Relaxed structures from a DFT study of these cases:
- an O vacancy near the interface of amorphous Al2O3 on amorphous InGaZnO4
- an O vacancy with added S near the interface of amorphous Al2O3 on amorphous InGaZnO4

They can include metastable forms and reference structures, such as a clean host or a free molecule. Learned potentials proposed many of the starting structures, and made any amorphous part.

A periodic cell (Al52Ga20In20O157SZn20, charge +3, net moment 1 μB), relaxed in r2SCAN:
270
Lattice="11 0 0 0 11 0 0 0 25.6374" pbc="T T T"
O 7.551 9.495 0.233
Ga 8.288 3.773 0.302
O 0.259 9.927 0.264
In 2.586 3.948 0.503
Zn 6.95 0.276 0.694
Zn 3.543 0.507 0.673
O 5.672 7.201 0.651
In 9.389 9.094 1.037
Ga 5.691 5.316 1.06
In 3.562 7.518 1.105
O 5.831 3.251 1.157
O 8.982 5.317 1.155
In 10.948 6.152 1.177
O 1.378 7.725 1.166
O 3.838 5.379 1.383
O 9.091 2.648 1.563
Zn 10.98 2.921 1.634
O 3.3 9.823 1.644
O 3.143 2.187 1.679
O 0.438 0.998 1.76
Zn 1.427 9.641 1.863
O 0.947 4.475 2.206
O 5.756 0.282 2.358
O 8.742 10.646 2.418
Ga 5.591 2.121 2.515
O 9.62 7.578 2.551
O 6.391 5.59 2.855
Ga 10.317 0.346 3.034
Zn 8.433 5.88 2.962
O 4.284 7.727 3.119
Zn 8.681 2.917 3.389
Ga 2.754 2.032 3.458
O 0.338 9.771 3.513
In 4.246 9.915 3.515
O 7.007 2.151 3.746
O 0.996 6.743 3.755
O 4.496 2.754 3.907
Zn 4.916 4.756 3.88
Ga 1.344 4.91 3.976
Ga 10.686 8.025 3.999
In 7.336 10.967 4.063
O 2.908 0.411 4.271
O 9.374 4.442 4.324
Zn 2.821 7.168 4.25
In 6.04 7.37 4.263
O 9.988 1.497 4.43
O 1.582 3.022 4.447
O 5.989 9.444 4.545
O 3.173 5.24 4.609
O 7.962 6.897 4.921
Zn 1.55 10.217 5.011
O 2.907 8.862 5.149
Ga 5.729 2.486 5.404
Zn 10.771 3.197 5.396
O 6.14 4.303 5.478
O 8.682 10.059 5.463
O 10.648 8.184 5.824
O 6.688 1.024 5.908
O 0.789 4.907 5.924
In 8.219 5.014 5.944
O 5.159 6.894 6.15
In 2.713 3.982 6.329
In 9.763 0.561 6.375
O 4.182 2.349 6.601
In 8.624 8.235 6.561
Zn 0.24 6.537 6.73
O 0.832 10.787 6.75
In 3.843 8.263 6.904
Zn 2.724 0.878 7.029
O 9.759 2.633 7.025
Zn 5.652 5.344 7.221
O 4.226 10.36 7.335
O 1.653 2.531 7.395
O 9.33 6.297 7.369
In 6.378 10.778 7.46
O 1.72 7.638 7.623
O 7.364 4.383 7.785
Ga 0.804 9.259 7.821
O 7.053 8.841 7.867
O 3.964 4.606 7.995
O 8.446 0.42 8.061
Ga 4.355 2.533 8.504
In 8.021 2.505 8.473
O 6.03 1.698 8.669
In 0.165 3.071 8.678
O 10.14 9.064 8.654
Zn 8.469 5.493 9.006
O 4.125 8.244 9.024
O 3.278 1.045 9.128
Ga 3.859 10.18 9.221
O 1.918 9.744 9.345
O 5.957 6.025 9.431
Zn 2.252 7.645 9.597
In 6.222 8.085 9.629
O 9.363 3.777 9.659
Ga 4.367 5.204 9.761
O 10.8 1.304 9.891
In 9.323 10.806 9.861
Zn 1.541 0.505 10.064
O 4.28 3.38 10.211
O 8.434 7.074 10.184
Ga 10.075 7.945 10.176
O 5.52 10.168 10.208
O 1.297 3.81 10.308
Zn 6.172 1.06 10.524
O 0.577 6.971 10.453
O 8.076 1.39 10.594
O 3.272 6.317 10.807
Ga 2.762 2.93 11.17
O 9.871 9.406 11.353
In 9.586 2.549 11.469
O 2.158 1.301 11.713
In 1.192 5.416 11.674
Zn 7.782 6.636 11.932
Ga 4.134 7.437 12.042
O 3.421 9.197 11.97
O 5.187 1.264 12.149
O 5.97 7.718 12.06
O 7.417 4.704 12.307
Zn 4.901 10.392 12.32
S 5.852 4.358 12.441
O 2.721 4.153 12.508
O 9.931 4.144 12.769
O 10.219 1.086 12.88
Ga 1.055 1.173 13.162
Ga 9.884 9.093 13.189
O 8.393 7.913 13.258
Ga 2.279 9.051 13.435
Ga 6.022 2.123 13.483
O 0.573 8.232 13.486
O 3.257 7.106 13.602
O 7.798 2.426 13.707
O 5.411 5.22 13.679
O 0.77 5.562 13.745
Ga 6.691 8.396 13.786
Al 8.411 4.144 13.862
Zn 3.407 5.054 13.948
O 6.19 10.157 13.912
O 1.636 10.706 14.01
O 1.039 2.571 14.309
Al 0.084 4.039 14.316
O 9.601 10.023 14.728
Al 0.653 6.977 14.767
In 9.337 1.165 14.868
O 7.734 5.54 14.868
O 5.325 1.544 15.139
O 9.54 3.585 15.111
O 3.204 9.172 15.098
O 5.781 7.558 15.198
Al 5.934 5.655 15.526
Al 3.67 7.496 15.513
Al 6.148 10.964 15.527
O 4.115 5.749 15.694
O 10.218 7.222 15.712
O 3.117 3.486 15.78
Al 2.1 10.418 15.766
O 1.971 6.802 15.875
O 7.748 0.435 16.13
Al 1.451 2.537 16.122
O 0.745 4.292 16.129
Al 8.625 6.499 16.157
Al 9.9 8.988 16.212
O 2.369 1.053 16.286
Al 4.643 2.76 16.329
Al 2.452 5.089 16.332
O 8.199 8.301 16.341
O 5.924 4.024 16.406
O 0.602 9.621 16.387
O 10.647 1.845 16.592
O 5.55 9.77 16.686
Al 9.79 3.482 16.879
Al 6.526 8.211 16.888
O 8.97 5.096 17.233
O 6.786 6.331 17.201
O 8.094 2.78 17.393
O 4.006 7.713 17.39
Al 7.274 4.337 17.555
O 2.818 10.187 17.643
Al 7.878 1.098 17.791
O 4.413 1.982 17.872
Al 4.303 9.363 17.896
Al 2.719 1.104 18.149
O 1.62 2.613 18.08
O 2.549 5.226 18.051
Al 1.065 9.581 18.104
O 10.195 9.08 18.447
Al 2.792 6.916 18.46
O 6.481 0.45 18.641
Al 10.931 1.74 18.646
O 10.365 3.481 18.605
O 1.414 7.967 18.638
O 9.346 0.741 18.71
O 6.674 8.458 18.666
O 0.941 0.198 18.827
Al 1.154 4.296 18.772
O 0.106 5.747 18.882
Al 7.191 6.762 19.137
Al 9.44 5.066 19.227
O 7.412 4.782 19.279
O 8.934 6.863 19.296
Al 10.711 7.431 19.275
Al 5.185 1.517 19.469
Al 9.492 10.247 19.634
O 4.567 9.362 19.677
O 3.434 0.911 19.838
Al 6.39 9.932 19.834
O 3.467 6.758 20.063
O 0.478 1.898 20.442
O 6.032 2.808 20.45
O 1.842 4.255 20.449
O 5.948 6.4 20.358
O 8.018 10.104 20.499
Al 0.976 0.189 20.734
Al 6.15 4.631 20.8
Al 4.853 7.762 20.827
O 5.618 0.363 20.898
O 2.101 9.794 20.858
O 9.746 4.752 20.95
O 0.119 7.486 21.003
Al 3.79 10.51 20.964
Al 2.943 5.476 21.149
O 10.464 10.331 21.061
Al 1.262 2.973 21.54
O 6.216 8.783 21.482
O 4.384 4.556 21.65
Al 6.623 1.674 21.836
Al 0.05 5.801 21.838
Al 1.678 8.192 21.8
O 3.606 8.285 22.056
O 1.81 6.296 22.223
Al 7.61 9.62 22.159
O 8.285 2.354 22.269
O 7.193 4.862 22.305
Al 8.886 4.206 22.414
O 0.983 0.488 22.54
O 2.676 2.458 22.534
O 0.366 3.958 22.66
O 3.881 10.969 22.763
Al 4.141 3.357 22.928
Al 10.606 10.246 22.879
O 7.014 0.111 23.026
O 9.078 9.088 23.009
O 5.612 2.392 23.135
O 9.78 5.948 23.114
Al 2.461 0.847 23.323
O 0.776 8.881 23.292
O 5.028 6.464 23.576
Al 6.582 5.78 23.703
Al 4.136 7.928 23.674
Al 9.276 7.471 23.781
Al 5.362 10.853 23.752
Al 8.701 1.724 23.892
O 10.003 0.542 24.205
O 9.305 3.553 24.246
O 7.574 7.189 24.203
O 5.35 9.148 24.264
Al 0.091 3.946 24.364
O 4.063 3.494 24.693
O 2.822 8.056 24.806
O 2.139 0.519 24.979
Al 5.709 2.647 25.022
Al 1.04 8.409 25.03
O 6.706 4.644 25.104
O 5.189 0.821 25.247
O 7.487 1.962 25.188
O 0.999 5.157 25.24
O 10.268 7.668 25.245
Al 6.543 8.24 25.207
O 0.612 2.589 25.364
Al 0.44 0.755 25.513

A periodic cell (Al52Ga20In20O157SZn20, charge +2), relaxed in r2SCAN:
270
Lattice="11 0 0 0 11 0 0 0 25.6374" pbc="T T T"
O 7.574 9.49 0.231
Ga 8.302 3.753 0.315
O 0.274 9.922 0.254
In 2.581 3.947 0.504
Zn 6.955 0.262 0.703
Zn 3.558 0.53 0.68
O 5.7 7.193 0.661
Ga 5.695 5.306 1.075
O 8.977 5.324 1.104
In 3.579 7.515 1.089
O 1.393 7.722 1.149
In 9.406 9.094 1.054
O 5.855 3.235 1.187
In 10.951 6.147 1.164
O 3.842 5.383 1.347
O 9.081 2.656 1.615
Zn 10.98 2.901 1.637
O 3.324 9.832 1.639
O 3.1 2.192 1.659
O 0.414 0.979 1.757
Zn 1.449 9.641 1.853
O 0.93 4.473 2.18
O 5.807 0.285 2.376
O 9.612 7.553 2.542
O 8.763 10.618 2.462
Ga 5.754 2.119 2.576
O 6.39 5.565 2.872
Zn 8.443 5.815 2.945
Ga 10.337 0.322 3.073
O 4.288 7.706 3.101
Ga 2.816 2.014 3.445
Zn 8.806 2.886 3.495
O 0.355 9.736 3.497
In 4.244 9.889 3.526
O 1 6.717 3.718
O 7.118 2.104 3.841
O 4.563 2.696 3.907
Zn 4.952 4.708 3.943
Ga 1.302 4.879 3.967
Ga 10.69 7.99 3.982
In 7.339 10.924 4.122
Zn 2.829 7.124 4.222
O 2.897 0.387 4.263
O 9.357 4.539 4.259
In 6.032 7.327 4.276
O 1.621 3.016 4.374
O 10.073 1.47 4.494
O 5.994 9.391 4.508
O 3.178 5.205 4.577
O 7.924 6.892 5.003
Zn 1.541 10.175 5.021
O 2.893 8.818 5.12
Ga 5.709 2.439 5.485
O 6.148 4.25 5.524
O 8.709 10.057 5.491
Zn 0.067 2.959 5.617
O 10.633 8.145 5.794
O 0.803 4.903 5.899
O 6.564 0.912 5.961
In 8.284 4.986 5.955
O 5.079 6.836 6.131
In 2.739 4.037 6.346
In 9.717 0.551 6.465
O 4.116 2.369 6.606
In 8.63 8.227 6.585
Zn 0.252 6.529 6.729
O 0.787 10.752 6.731
In 3.829 8.257 6.899
Zn 2.691 0.898 6.973
O 9.67 2.646 7.026
O 1.461 2.517 7.152
O 4.131 10.356 7.245
Zn 5.679 5.373 7.282
O 9.376 6.299 7.402
O 1.702 7.651 7.625
In 6.32 10.778 7.639
O 7.396 4.446 7.785
O 7.034 8.786 7.838
Ga 0.778 9.274 7.864
O 3.969 4.576 8.024
O 8.379 0.436 8.128
Ga 4.296 2.597 8.538
In 7.998 2.558 8.513
O 10.085 9.092 8.632
O 5.999 1.878 8.687
In 0.139 3.044 8.708
O 3.218 1.071 9.016
Zn 8.489 5.525 9.033
O 4.138 8.287 9.023
Ga 3.819 10.197 9.135
O 1.903 9.723 9.35
O 5.904 6.038 9.382
O 10.872 1.181 9.621
Zn 2.215 7.598 9.593
O 9.356 3.804 9.667
In 6.255 8.092 9.653
Ga 4.345 5.199 9.825
O 5.622 10.352 9.78
O 1.468 4.04 9.945
In 9.31 10.912 9.944
Zn 1.584 0.502 10.07
O 8.346 7.092 10.234
Ga 9.975 7.986 10.151
O 4.172 3.381 10.281
O 0.463 6.986 10.404
Zn 6.064 1.172 10.538
O 8.007 1.463 10.6
O 3.307 6.412 10.775
Ga 2.565 3.108 11.188
O 9.79 9.436 11.339
In 0.756 5.299 11.567
O 2.079 1.416 11.665
In 9.188 2.766 11.681
Ga 4.14 7.641 11.893
O 5.848 8.375 11.895
O 3.326 9.385 11.897
Zn 7.95 6.382 12.052
O 5.209 1.266 12.223
O 10.977 3.462 12.316
O 8.506 4.622 12.445
S 5.526 4.458 12.452
Zn 4.903 10.401 12.489
O 2.369 4.308 12.555
O 6.143 5.934 12.832
O 10.017 1.019 12.868
Ga 0.864 1.269 13.036
Ga 9.816 9.123 13.183
O 8.355 7.905 13.256
Ga 2.19 9.151 13.348
O 0.528 8.274 13.448
Ga 5.887 2.299 13.55
O 3.396 7.206 13.486
Zn 3.653 5.184 13.561
O 0.24 5.639 13.63
Ga 6.643 8.388 13.71
O 7.685 2.453 13.848
O 1.523 10.783 13.928
O 6.191 10.161 14.003
Al 0.215 3.938 14.092
Al 8.186 4.172 14.088
O 1.084 2.444 14.385
Al 0.552 6.962 14.679
O 9.575 10.004 14.75
In 9.317 1.139 14.884
O 9.625 3.636 14.921
O 3.128 9.209 15.026
O 7.589 5.532 15.059
O 5.32 1.585 15.219
O 5.787 7.623 15.24
Al 3.671 7.516 15.349
O 4.175 5.712 15.425
Al 6.143 0.007 15.566
O 1.993 6.726 15.626
Al 2.021 10.466 15.662
O 3.13 3.45 15.826
Al 5.911 5.771 15.786
O 10.236 7.259 15.778
Al 1.494 2.511 16.123
O 0.754 4.271 16.072
O 7.759 0.404 16.171
Al 2.472 5.065 16.174
Al 8.641 6.55 16.205
Al 9.907 9.014 16.232
O 2.389 1.017 16.318
Al 4.636 2.782 16.404
O 8.22 8.326 16.392
O 0.59 9.668 16.388
O 10.644 1.855 16.571
O 5.865 4.097 16.593
Al 9.92 3.557 16.746
O 5.533 9.818 16.737
Al 6.554 8.308 16.907
O 8.994 5.111 17.21
O 8.155 2.785 17.276
O 6.766 6.421 17.306
O 3.967 7.691 17.292
Al 7.338 4.293 17.588
O 2.81 10.177 17.7
Al 7.905 1.132 17.788
O 4.397 1.972 17.925
O 2.555 5.247 17.915
Al 4.269 9.331 17.88
O 1.629 2.602 18.076
Al 1.084 9.601 18.094
Al 2.718 1.073 18.166
Al 2.789 6.905 18.404
O 10.393 3.513 18.542
O 10.207 9.102 18.459
Al 10.933 1.768 18.624
O 1.415 7.962 18.585
O 6.513 0.508 18.667
O 9.355 0.778 18.728
Al 1.198 4.307 18.712
O 6.711 8.511 18.693
O 0.93 0.212 18.834
O 0.149 5.754 18.895
Al 7.217 6.796 19.135
Al 9.483 5.059 19.215
O 7.468 4.76 19.294
O 8.963 6.859 19.272
Al 10.73 7.443 19.258
Al 5.177 1.522 19.494
Al 9.505 10.276 19.639
O 4.576 9.353 19.666
Al 6.403 9.967 19.829
O 3.413 0.907 19.88
O 3.496 6.748 20.001
O 5.978 6.402 20.348
O 0.479 1.92 20.44
O 1.901 4.253 20.394
O 6.035 2.813 20.466
O 8.03 10.135 20.51
Al 0.988 0.208 20.727
Al 6.179 4.634 20.799
Al 4.875 7.77 20.793
O 5.615 0.361 20.906
O 9.771 4.745 20.943
O 2.096 9.783 20.852
O 0.124 7.5 20.991
Al 3.787 10.49 20.968
Al 2.972 5.484 21.114
O 10.474 10.349 21.067
Al 1.3 2.995 21.507
O 6.23 8.785 21.481
O 4.406 4.574 21.654
Al 6.631 1.674 21.842
Al 0.064 5.808 21.821
Al 1.681 8.196 21.787
O 3.626 8.272 22.032
O 1.829 6.302 22.18
Al 7.62 9.624 22.158
O 8.294 2.354 22.264
O 7.21 4.867 22.309
Al 8.9 4.208 22.407
O 1.006 0.487 22.537
O 2.699 2.466 22.523
O 0.414 3.977 22.644
O 3.888 10.956 22.772
Al 4.159 3.369 22.933
Al 10.621 10.249 22.876
O 7.022 0.113 23.029
O 9.086 9.086 23.006
O 5.626 2.397 23.143
O 9.798 5.954 23.1
Al 2.477 0.859 23.322
O 0.786 8.875 23.285
O 5.04 6.461 23.592
Al 6.591 5.769 23.715
Al 4.155 7.929 23.658
Al 9.287 7.47 23.78
Al 5.373 10.849 23.758
Al 8.717 1.727 23.887
O 10.015 0.54 24.197
O 9.323 3.553 24.229
O 7.589 7.176 24.208
Al 0.109 3.944 24.346
O 5.37 9.142 24.264
O 4.072 3.484 24.7
O 2.838 8.063 24.789
O 2.152 0.528 24.979
Al 5.725 2.653 25.036
Al 1.052 8.406 25.024
O 6.696 4.616 25.105
O 7.512 1.962 25.195
O 1.01 5.159 25.221
O 10.279 7.67 25.242
Al 6.562 8.231 25.212
O 5.211 0.819 25.253
O 0.604 2.585 25.357
Al 0.449 0.751 25.513

A periodic cell (Al52Ga20In20O157SZn20, charge +2), relaxed in r2SCAN:
270
Lattice="11 0 0 0 11 0 0 0 25.6374" pbc="T T T"
O 7.572 9.488 0.233
Ga 8.298 3.754 0.319
O 0.274 9.919 0.257
In 2.579 3.94 0.506
Zn 6.952 0.263 0.684
Zn 3.559 0.52 0.669
O 5.696 7.196 0.669
Ga 5.694 5.307 1.078
O 8.977 5.319 1.119
In 3.571 7.506 1.091
In 9.405 9.085 1.056
O 5.856 3.228 1.191
In 10.951 6.14 1.167
O 1.387 7.717 1.151
O 3.841 5.376 1.351
O 9.079 2.645 1.61
Zn 10.977 2.893 1.634
O 3.333 9.819 1.627
O 3.107 2.182 1.653
O 0.425 0.974 1.758
Zn 1.457 9.637 1.85
O 0.934 4.458 2.183
O 5.821 0.273 2.37
O 9.627 7.545 2.547
O 8.783 10.607 2.465
Ga 5.766 2.106 2.577
O 6.389 5.555 2.875
Zn 8.449 5.812 2.962
Ga 10.358 0.305 3.077
O 4.286 7.695 3.106
Ga 2.825 1.991 3.436
Zn 8.812 2.869 3.489
O 0.382 9.725 3.508
In 4.264 9.871 3.511
O 1.021 6.7 3.72
O 7.127 2.086 3.847
O 4.57 2.672 3.913
Zn 4.956 4.687 3.935
Ga 1.317 4.861 3.968
Ga 10.716 7.978 3.981
In 7.354 10.905 4.116
O 2.918 0.359 4.239
Zn 2.843 7.108 4.247
O 9.368 4.515 4.263
In 6.03 7.31 4.285
O 1.641 2.993 4.381
O 10.091 1.457 4.494
O 6.009 9.375 4.502
O 3.188 5.183 4.582
O 7.928 6.863 4.995
Zn 1.579 10.163 5.029
O 2.916 8.795 5.156
Ga 5.711 2.414 5.491
O 6.147 4.229 5.521
O 8.741 10.026 5.461
Zn 0.077 2.941 5.618
O 10.653 8.106 5.794
O 0.817 4.872 5.902
O 6.566 0.886 5.964
In 8.291 4.96 5.955
O 5.073 6.807 6.136
In 2.755 3.988 6.336
In 9.75 0.511 6.446
O 4.145 2.342 6.648
In 8.652 8.2 6.574
Zn 0.252 6.491 6.734
O 0.822 10.724 6.743
In 3.835 8.217 6.939
Zn 2.719 0.877 7.042
O 9.698 2.603 7.039
O 1.484 2.485 7.17
Zn 5.684 5.328 7.263
O 4.127 10.316 7.302
O 9.374 6.254 7.401
In 6.313 10.741 7.631
O 1.714 7.602 7.656
O 7.408 4.376 7.773
O 7.025 8.752 7.783
Ga 0.82 9.247 7.875
O 3.953 4.544 8.039
O 8.39 0.389 8.089
In 7.998 2.496 8.499
Ga 4.332 2.596 8.603
O 10.109 9.039 8.582
O 6.006 1.82 8.737
In 0.138 2.995 8.709
Zn 8.464 5.478 9.037
O 3.268 1.06 9.076
O 4.136 8.227 9.082
Ga 3.833 10.141 9.196
O 5.932 6.007 9.299
O 1.914 9.693 9.385
O 10.902 1.141 9.632
Zn 2.159 7.469 9.622
In 6.303 8.046 9.62
O 9.328 3.74 9.698
Ga 4.359 5.242 9.79
O 5.666 10.254 9.792
In 9.348 10.846 9.876
O 1.367 4.011 10.023
Zn 1.619 0.49 10.107
Ga 10.006 7.952 10.127
O 8.341 7.117 10.155
O 4.23 3.466 10.356
O 0.422 6.867 10.417
Zn 6.101 1.031 10.576
O 8.027 1.357 10.573
O 3.347 6.389 10.83
Ga 2.592 3.154 11.199
O 9.859 9.416 11.271
In 0.366 5.126 11.613
O 2.141 1.437 11.676
In 9.119 2.688 11.677
Ga 4.145 7.737 11.822
O 5.96 7.928 11.928
O 3.384 9.469 11.894
Zn 8.048 6.579 12.045
O 5.201 1.347 12.212
O 9.169 4.985 12.312
O 10.936 3.145 12.448
O 6.805 4.949 12.502
O 2.242 4.265 12.588
Zn 4.607 10.658 12.759
O 10.04 0.661 12.9
Ga 0.844 1.306 12.986
O 8.382 8.135 13.211
Ga 9.868 9.445 13.17
O 7.746 2.656 13.427
S 5.478 4.6 13.369
Zn 3.327 5.454 13.428
O 3.336 7.371 13.447
O 0.487 8.339 13.449
Ga 2.19 9.113 13.356
Ga 5.924 2.34 13.538
O 0.336 5.577 13.708
Ga 6.655 8.478 13.688
Al 8.269 4.414 13.788
O 1.618 10.814 13.864
O 6.11 10.221 13.969
Al 0.198 3.886 14.21
O 0.96 2.32 14.493
Al 0.496 7.005 14.663
In 9.459 1.14 14.943
O 9.524 3.631 14.896
O 7.669 5.668 14.933
O 9.585 10.031 14.888
O 3.169 9.276 15.039
O 5.348 1.613 15.185
O 5.765 7.618 15.15
Al 3.642 7.574 15.402
O 4.075 5.793 15.466
Al 6.155 0.032 15.564
Al 5.881 5.709 15.585
O 1.943 6.803 15.616
Al 2.021 10.514 15.615
O 3.105 3.47 15.825
O 10.227 7.28 15.811
O 7.751 0.526 16.123
O 0.731 4.266 16.064
Al 1.498 2.529 16.18
Al 2.457 5.115 16.155
Al 8.621 6.587 16.182
O 2.396 1.031 16.342
Al 9.92 9.015 16.327
Al 4.627 2.806 16.381
O 8.193 8.347 16.408
O 0.644 9.685 16.386
O 5.854 4.11 16.528
O 10.606 1.887 16.641
O 5.548 9.817 16.7
Al 9.829 3.574 16.755
Al 6.516 8.262 16.867
O 8.965 5.145 17.191
O 6.737 6.394 17.234
O 8.109 2.845 17.33
O 3.954 7.744 17.304
Al 7.284 4.378 17.557
Al 7.883 1.177 17.784
O 2.854 10.227 17.775
O 4.408 2.001 17.912
O 2.511 5.285 17.902
Al 4.309 9.367 17.897
O 1.623 2.624 18.094
Al 1.136 9.64 18.086
Al 2.732 1.099 18.183
Al 2.775 6.937 18.403
O 10.184 9.129 18.397
O 10.374 3.549 18.544
O 6.497 0.505 18.644
Al 10.908 1.798 18.636
O 1.403 7.997 18.597
O 9.324 0.805 18.734
Al 1.168 4.34 18.707
O 6.634 8.495 18.665
O 0.907 0.232 18.84
O 0.122 5.789 18.888
Al 7.184 6.8 19.115
Al 9.455 5.094 19.2
Al 10.711 7.474 19.244
O 7.435 4.812 19.278
O 8.935 6.898 19.256
Al 5.188 1.55 19.487
Al 9.5 10.293 19.615
O 4.572 9.383 19.69
Al 6.394 9.97 19.824
O 3.422 0.962 19.894
O 3.482 6.767 19.996
O 0.457 1.937 20.445
O 1.878 4.276 20.389
O 5.961 6.424 20.359
O 6.044 2.839 20.46
O 8.028 10.104 20.482
Al 0.97 0.223 20.728
Al 6.17 4.659 20.8
Al 4.86 7.791 20.798
O 5.63 0.388 20.898
O 9.746 4.779 20.929
O 2.098 9.813 20.856
O 0.107 7.531 20.979
Al 3.784 10.533 20.962
Al 2.957 5.501 21.108
O 10.46 10.355 21.055
Al 1.284 3.016 21.503
O 6.216 8.803 21.49
O 4.389 4.587 21.651
Al 6.632 1.696 21.84
Al 0.04 5.837 21.801
Al 1.674 8.213 21.781
O 3.608 8.265 22.04
Al 7.619 9.631 22.146
O 1.803 6.314 22.168
O 8.297 2.367 22.265
O 7.205 4.875 22.311
Al 8.903 4.225 22.405
O 0.991 0.497 22.536
O 2.68 2.485 22.527
O 0.374 3.98 22.636
O 3.886 10.976 22.763
Al 4.15 3.38 22.932
Al 10.612 10.254 22.871
O 7.024 0.121 23.021
O 9.08 9.093 23.003
O 5.622 2.413 23.139
O 9.786 5.968 23.093
Al 2.467 0.869 23.316
O 0.779 8.884 23.283
O 5.034 6.461 23.608
Al 6.587 5.772 23.72
Al 4.146 7.928 23.662
Al 5.372 10.851 23.746
Al 9.277 7.479 23.781
Al 8.716 1.735 23.887
O 10.008 0.541 24.199
O 9.316 3.562 24.239
O 7.582 7.18 24.214
Al 0.104 3.942 24.346
O 5.36 9.146 24.266
O 4.067 3.486 24.701
O 2.829 8.058 24.792
O 2.149 0.525 24.972
Al 5.721 2.656 25.034
Al 1.045 8.405 25.022
O 6.692 4.619 25.111
O 5.209 0.821 25.243
O 7.507 1.964 25.191
O 1.008 5.154 25.223
O 10.274 7.669 25.241
Al 6.552 8.234 25.215
O 0.601 2.581 25.354
Al 0.447 0.747 25.511
